Relaxed structures: Pm-3m AuZn(100) on I4/mmm Ca4Sb2O(001)

9 cells of AuZn(100) on 4 of Ca4Sb2O(001), with [001] along [010]; the film is strained by −0.7% and −0.7% in the plane and +1.4% along its normal. The learned potential PET-MAD placed the film on the substrate, for up to three pairs of terminations. DFT then relaxed up to 6 Å on each side of the interface, with the rest of the substrate held and the rest of the film rigid, and the same atoms of each slab alone.

The interface (36 Au, 48 Ca, 12 O, 24 Sb and 36 Zn atoms), relaxed in r2SCAN+rVV10:
156
Lattice="9.358 0 0 0 9.358 0 0 0 48" pbc="T T F"
Ca 0 0 6.7
Ca 4.679 0 6.7
Ca 0 4.679 6.7
Ca 4.679 4.679 6.7
Sb 2.336 2.341 6.936
Sb 7.015 2.341 6.936
Sb 2.336 7.02 6.936
Sb 7.015 7.02 6.936
Ca 0.001 2.338 9.226
Ca 4.68 2.338 9.226
O 0 4.677 9.169
Ca 2.338 4.676 9.225
O 4.679 4.677 9.169
Ca 7.017 4.676 9.225
Ca 0.001 7.017 9.226
Ca 4.68 7.017 9.226
O 0 9.356 9.169
Ca 2.338 9.355 9.225
O 4.679 9.356 9.169
Ca 7.017 9.355 9.225
Sb 2.339 2.339 11.493
Sb 7.019 2.339 11.493
Sb 2.339 7.019 11.493
Sb 7.019 7.019 11.493
Ca 0 0 11.915
Ca 4.679 0 11.915
Ca 0 4.679 11.915
Ca 4.679 4.679 11.915
Ca 2.339 2.339 14.669
Ca 7.019 2.339 14.669
Ca 2.339 7.019 14.669
Ca 7.019 7.019 14.669
Sb 0 0 15.091
Sb 4.679 0 15.091
Sb 0 4.679 15.091
Sb 4.679 4.679 15.091
Ca 2.339 0 17.355
Ca 7.019 0 17.355
Ca 0 2.339 17.355
O 2.339 2.339 17.355
Ca 4.679 2.339 17.355
O 7.019 2.339 17.355
Ca 2.339 4.679 17.355
Ca 7.019 4.679 17.355
Ca 0 7.019 17.355
O 2.339 7.019 17.355
Ca 4.679 7.019 17.355
O 7.019 7.019 17.355
Sb 0 0 19.619
Sb 4.679 0 19.619
Sb 0 4.679 19.619
Sb 4.679 4.679 19.619
Ca 2.339 2.339 20.041
Ca 7.019 2.339 20.041
Ca 2.339 7.019 20.041
Ca 7.019 7.019 20.041
Ca 0 0 22.795
Ca 4.679 0 22.795
Ca 0 4.679 22.795
Ca 4.679 4.679 22.795
Sb 2.339 2.339 23.217
Sb 7.019 2.339 23.217
Sb 2.339 7.019 23.217
Sb 7.019 7.019 23.217
O 4.683 4.677 25.31
Ca 2.351 0.008 25.431
O 0.003 4.673 25.353
Ca 2.349 4.664 25.392
Ca 4.697 7.005 25.408
Ca 9.347 7.001 25.432
O 4.687 9.353 25.406
Ca 7.007 0.009 25.482
O 9.35 0.005 25.49
Ca 4.693 2.347 25.453
Ca 9.348 2.355 25.47
Ca 7.016 4.668 25.456
Sb 2.356 6.999 27.559
Sb 2.37 2.326 27.7
Sb 7.038 6.971 27.742
Sb 6.985 2.389 27.761
Ca 0.033 9.335 28.078
Ca 0.106 4.703 28.215
Ca 4.607 4.717 28.219
Ca 4.635 9.288 28.18
Au 2.731 6.512 30.23
Au 2.455 3.417 30.312
Au 5.795 6.796 30.324
Au 8.75 6.867 30.324
Au 2.409 0.417 30.395
Au 6.071 3.128 30.37
Au 8.899 3.188 30.703
Au 6.006 0.314 30.758
Au 8.902 0.329 30.882
Zn 4.391 4.847 31.506
Zn 0.961 5.139 31.689
Zn 4.174 1.876 31.803
Zn 7.354 5.048 31.764
Zn 4.104 8.219 31.771
Zn 1.182 7.988 31.938
Zn 1.178 1.873 32.242
Zn 7.364 8.057 32.277
Zn 7.397 1.821 32.425
Au 2.77 6.438 33.295
Au 2.778 3.541 33.383
Au 5.708 6.43 33.417
Au 5.747 3.485 33.522
Au 8.951 6.452 33.649
Au 2.739 0.25 33.66
Au 5.638 0.282 33.745
Au 8.945 3.57 33.714
Au 9.061 0.182 33.833
Zn 1.199 1.936 35.146
Zn 1.27 4.99 35.138
Zn 4.218 4.992 35.147
Zn 4.222 7.94 35.142
Zn 7.36 1.86 35.165
Zn 4.199 1.954 35.16
Zn 7.281 4.999 35.178
Zn 1.245 7.952 35.164
Zn 7.3 8.029 35.152
Au 2.692 0.283 36.765
Au 5.812 0.283 36.765
Au 8.931 0.283 36.765
Au 2.692 3.403 36.765
Au 5.812 3.403 36.765
Au 8.931 3.403 36.765
Au 2.692 6.522 36.765
Au 5.812 6.522 36.765
Au 8.931 6.522 36.765
Zn 1.133 1.846 38.324
Zn 4.253 1.846 38.324
Zn 7.372 1.846 38.324
Zn 1.133 4.965 38.324
Zn 4.253 4.965 38.324
Zn 7.372 4.965 38.324
Zn 1.133 8.084 38.324
Zn 4.253 8.084 38.324
Zn 7.372 8.084 38.324
Au 2.692 0.284 39.947
Au 5.811 0.284 39.947
Au 8.93 0.284 39.947
Au 2.692 3.404 39.947
Au 5.811 3.404 39.947
Au 8.93 3.404 39.947
Au 2.692 6.523 39.947
Au 5.811 6.523 39.947
Au 8.93 6.523 39.947
Zn 1.131 1.845 41.355
Zn 4.25 1.845 41.355
Zn 7.37 1.845 41.355
Zn 1.131 4.964 41.355
Zn 4.25 4.964 41.355
Zn 7.37 4.964 41.355
Zn 1.131 8.084 41.355
Zn 4.25 8.084 41.355
Zn 7.37 8.084 41.355

The strained slab of Pm-3m AuZn(100) alone (36 Au and 36 Zn atoms), relaxed in r2SCAN+rVV10:
72
Lattice="9.358 0 0 0 9.358 0 0 0 24" pbc="T T F"
Au 5.955 0.284 6.641
Au 2.498 0.47 6.628
Au 6.093 3.132 6.591
Au 8.939 3.26 6.642
Au 8.727 6.739 6.616
Au 8.944 0.277 6.665
Au 2.51 3.417 6.697
Au 2.866 6.37 6.703
Au 5.801 6.705 6.69
Zn 4.477 4.74 7.842
Zn 0.95 5.098 7.921
Zn 4.254 1.859 7.957
Zn 7.365 4.967 7.957
Zn 1.21 8 7.982
Zn 4.142 8.263 7.951
Zn 7.471 1.749 8.303
Zn 1.067 1.863 8.273
Zn 7.345 8.156 8.278
Au 5.824 3.394 9.743
Au 2.755 3.468 9.684
Au 2.728 6.485 9.671
Au 5.75 6.456 9.683
Au 9.051 0.165 9.819
Au 2.701 0.275 9.766
Au 5.677 0.321 9.762
Au 8.91 3.546 9.753
Au 8.942 6.517 9.761
Zn 7.409 1.815 11.245
Zn 1.139 1.906 11.247
Zn 7.309 8.075 11.246
Zn 4.221 1.882 11.306
Zn 1.182 4.966 11.28
Zn 4.251 4.964 11.294
Zn 7.338 4.993 11.304
Zn 1.198 8.018 11.314
Zn 4.253 8.033 11.276
Au 2.696 0.281 12.861
Au 5.816 0.281 12.861
Au 8.935 0.281 12.861
Au 2.696 3.4 12.861
Au 5.816 3.4 12.861
Au 8.935 3.4 12.861
Au 2.696 6.52 12.861
Au 5.816 6.52 12.861
Au 8.935 6.52 12.861
Zn 1.137 1.843 14.42
Zn 4.257 1.843 14.42
Zn 7.376 1.843 14.42
Zn 1.137 4.962 14.42
Zn 4.257 4.962 14.42
Zn 7.376 4.962 14.42
Zn 1.137 8.082 14.42
Zn 4.257 8.082 14.42
Zn 7.376 8.082 14.42
Au 2.696 0.282 16.043
Au 5.815 0.282 16.043
Au 8.934 0.282 16.043
Au 2.696 3.401 16.043
Au 5.815 3.401 16.043
Au 8.934 3.401 16.043
Au 2.696 6.52 16.043
Au 5.815 6.52 16.043
Au 8.934 6.52 16.043
Zn 1.135 1.843 17.451
Zn 4.254 1.843 17.451
Zn 7.374 1.843 17.451
Zn 1.135 4.962 17.451
Zn 4.254 4.962 17.451
Zn 7.374 4.962 17.451
Zn 1.135 8.081 17.451
Zn 4.254 8.081 17.451
Zn 7.374 8.081 17.451

The interface (36 Au, 48 Ca, 12 O, 24 Sb and 36 Zn atoms), relaxed in r2SCAN+rVV10:
156
Lattice="9.358 0 0 0 9.358 0 0 0 48" pbc="T T F"
Ca 0 0 6.695
Ca 4.679 0 6.695
Ca 0 4.679 6.695
Ca 4.679 4.679 6.695
Sb 2.336 2.341 6.931
Sb 7.015 2.341 6.931
Sb 2.336 7.02 6.931
Sb 7.015 7.02 6.931
Ca 0.001 2.338 9.221
Ca 4.68 2.338 9.221
O 0 4.677 9.164
Ca 2.338 4.676 9.22
O 4.679 4.677 9.164
Ca 7.017 4.676 9.22
Ca 0.001 7.017 9.221
Ca 4.68 7.017 9.221
O 0 9.356 9.164
Ca 2.338 9.355 9.22
O 4.679 9.356 9.164
Ca 7.017 9.355 9.22
Sb 2.339 2.339 11.488
Sb 7.019 2.339 11.488
Sb 2.339 7.019 11.488
Sb 7.019 7.019 11.488
Ca 0 0 11.91
Ca 4.679 0 11.91
Ca 0 4.679 11.91
Ca 4.679 4.679 11.91
Ca 2.339 2.339 14.664
Ca 7.019 2.339 14.664
Ca 2.339 7.019 14.664
Ca 7.019 7.019 14.664
Sb 0 0 15.086
Sb 4.679 0 15.086
Sb 0 4.679 15.086
Sb 4.679 4.679 15.086
Ca 2.339 0 17.35
Ca 7.019 0 17.35
Ca 0 2.339 17.35
O 2.339 2.339 17.35
Ca 4.679 2.339 17.35
O 7.019 2.339 17.35
Ca 2.339 4.679 17.35
Ca 7.019 4.679 17.35
Ca 0 7.019 17.35
O 2.339 7.019 17.35
Ca 4.679 7.019 17.35
O 7.019 7.019 17.35
Sb 0 0 19.614
Sb 4.679 0 19.614
Sb 0 4.679 19.614
Sb 4.679 4.679 19.614
Ca 2.339 2.339 20.036
Ca 7.019 2.339 20.036
Ca 2.339 7.019 20.036
Ca 7.019 7.019 20.036
Ca 0 0 22.79
Ca 4.679 0 22.79
Ca 0 4.679 22.79
Ca 4.679 4.679 22.79
Sb 2.339 2.339 23.212
Sb 7.019 2.339 23.212
Sb 2.339 7.019 23.212
Sb 7.019 7.019 23.212
O 9.357 0.006 25.261
Ca 2.329 0.01 25.433
O 4.678 0.012 25.373
Ca 7.027 0.011 25.446
Ca 2.345 4.675 25.422
O 4.677 4.681 25.421
Ca 7.008 4.673 25.438
Ca -0.001 7.047 25.426
Ca 4.681 7.038 25.39
Ca 4.677 2.335 25.453
Ca 9.351 2.304 25.484
O 9.354 4.665 25.506
Sb 2.356 7.039 27.593
Sb 7.027 7.037 27.655
Sb 2.363 2.333 27.787
Sb 6.961 2.335 27.769
Ca 0.007 4.687 28.017
Ca 4.646 4.783 28.067
Ca 4.67 9.311 28.141
Ca 0.031 9.164 28.465
Zn 3.136 7.222 30.22
Zn 2.514 3.745 30.28
Zn 6.698 3.919 30.315
Zn 6.113 7.104 30.26
Zn 6.615 1.259 30.371
Zn 2.611 1.107 30.462
Zn 9.009 6.644 30.568
Zn 9.233 1.376 30.933
Zn 9.222 4.104 30.919
Au 4.551 5.179 31.005
Au 4.682 9.061 31.206
Au 1.216 8.546 31.435
Au 4.572 2.497 31.768
Au 7.687 8.669 31.76
Au 1.752 5.702 31.905
Au 7.288 5.703 32.23
Au 1.566 2.625 32.407
Au 7.537 2.644 32.417
Zn 3.06 7.439 33.302
Zn 5.792 7.478 33.306
Zn 3.088 0.776 33.358
Zn 5.978 0.865 33.471
Zn 9.257 7.239 33.503
Zn 9.218 0.887 33.605
Zn 3.195 4.254 33.578
Zn 9.239 4.309 33.649
Zn 5.843 4.143 33.689
Au 4.464 2.475 35.12
Au 1.471 5.759 35.12
Au 4.517 5.882 35.08
Au 1.439 8.801 35.078
Au 7.603 8.776 35.068
Au 1.403 2.595 35.199
Au 7.635 2.578 35.212
Au 7.605 5.759 35.154
Au 4.501 8.835 35.176
Zn 2.955 1.036 36.7
Zn 6.075 1.036 36.7
Zn 9.194 1.036 36.7
Zn 2.955 4.155 36.7
Zn 6.075 4.155 36.7
Zn 9.194 4.155 36.7
Zn 2.955 7.275 36.7
Zn 6.075 7.275 36.7
Zn 9.194 7.275 36.7
Au 1.395 2.595 38.26
Au 4.514 2.595 38.26
Au 7.634 2.595 38.26
Au 1.395 5.714 38.26
Au 4.514 5.714 38.26
Au 7.634 5.714 38.26
Au 1.395 8.834 38.26
Au 4.514 8.834 38.26
Au 7.634 8.834 38.26
Zn 2.952 1.034 39.93
Zn 6.071 1.034 39.93
Zn 9.191 1.034 39.93
Zn 2.952 4.154 39.93
Zn 6.071 4.154 39.93
Zn 9.191 4.154 39.93
Zn 2.952 7.273 39.93
Zn 6.071 7.273 39.93
Zn 9.191 7.273 39.93
Au 1.391 2.592 41.367
Au 4.511 2.592 41.367
Au 7.63 2.592 41.367
Au 1.391 5.712 41.367
Au 4.511 5.712 41.367
Au 7.63 5.712 41.367
Au 1.391 8.831 41.367
Au 4.511 8.831 41.367
Au 7.63 8.831 41.367

The strained slab of Pm-3m AuZn(100) alone (36 Au and 36 Zn atoms), relaxed in r2SCAN+rVV10:
72
Lattice="9.358 0 0 0 9.358 0 0 0 25.6" pbc="T T F"
Zn 8.262 3.228 7.047
Zn 1.324 3.867 7.365
Zn 8.864 5.665 7.364
Zn 9.018 0.985 7.943
Zn 6.356 1.308 7.914
Zn 6.022 3.979 7.93
Zn 2.955 7.268 7.947
Au 3.654 4.845 8.05
Au 0.537 7.979 8.023
Zn 2.327 0.443 8.229
Zn 5.485 6.631 8.231
Au 4.189 2.31 8.901
Au 7.354 8.485 8.87
Au 4.569 8.878 9.177
Au 1.317 5.652 9.432
Au 1.302 2.467 9.512
Au 7.508 5.611 9.532
Au 7.757 2.718 9.704
Zn 5.754 4.078 10.741
Zn 9.161 7.387 10.749
Zn 9.126 0.739 10.763
Zn 3.048 4.125 10.762
Zn 2.994 7.309 10.76
Zn 2.99 0.96 10.9
Zn 6.068 1.024 10.852
Zn 6.007 7.311 10.899
Zn 9.271 4.226 11.1
Au 4.481 5.713 12.367
Au 1.397 8.793 12.368
Au 1.419 2.544 12.47
Au 4.499 2.571 12.459
Au 7.62 2.581 12.539
Au 7.588 5.735 12.474
Au 1.464 5.782 12.477
Au 4.512 8.828 12.47
Au 7.612 8.817 12.457
Zn 2.953 1.031 14.005
Zn 6.072 1.031 14.005
Zn 9.192 1.031 14.005
Zn 2.953 4.15 14.005
Zn 6.072 4.15 14.005
Zn 9.192 4.15 14.005
Zn 2.953 7.27 14.005
Zn 6.072 7.27 14.005
Zn 9.192 7.27 14.005
Au 1.393 2.59 15.565
Au 4.512 2.59 15.565
Au 7.631 2.59 15.565
Au 1.393 5.709 15.565
Au 4.512 5.709 15.565
Au 7.631 5.709 15.565
Au 1.393 8.829 15.565
Au 4.512 8.829 15.565
Au 7.631 8.829 15.565
Zn 2.95 1.029 17.236
Zn 6.069 1.029 17.236
Zn 9.188 1.029 17.236
Zn 2.95 4.149 17.236
Zn 6.069 4.149 17.236
Zn 9.188 4.149 17.236
Zn 2.95 7.268 17.236
Zn 6.069 7.268 17.236
Zn 9.188 7.268 17.236
Au 1.389 2.587 18.672
Au 4.508 2.587 18.672
Au 7.628 2.587 18.672
Au 1.389 5.707 18.672
Au 4.508 5.707 18.672
Au 7.628 5.707 18.672
Au 1.389 8.826 18.672
Au 4.508 8.826 18.672
Au 7.628 8.826 18.672
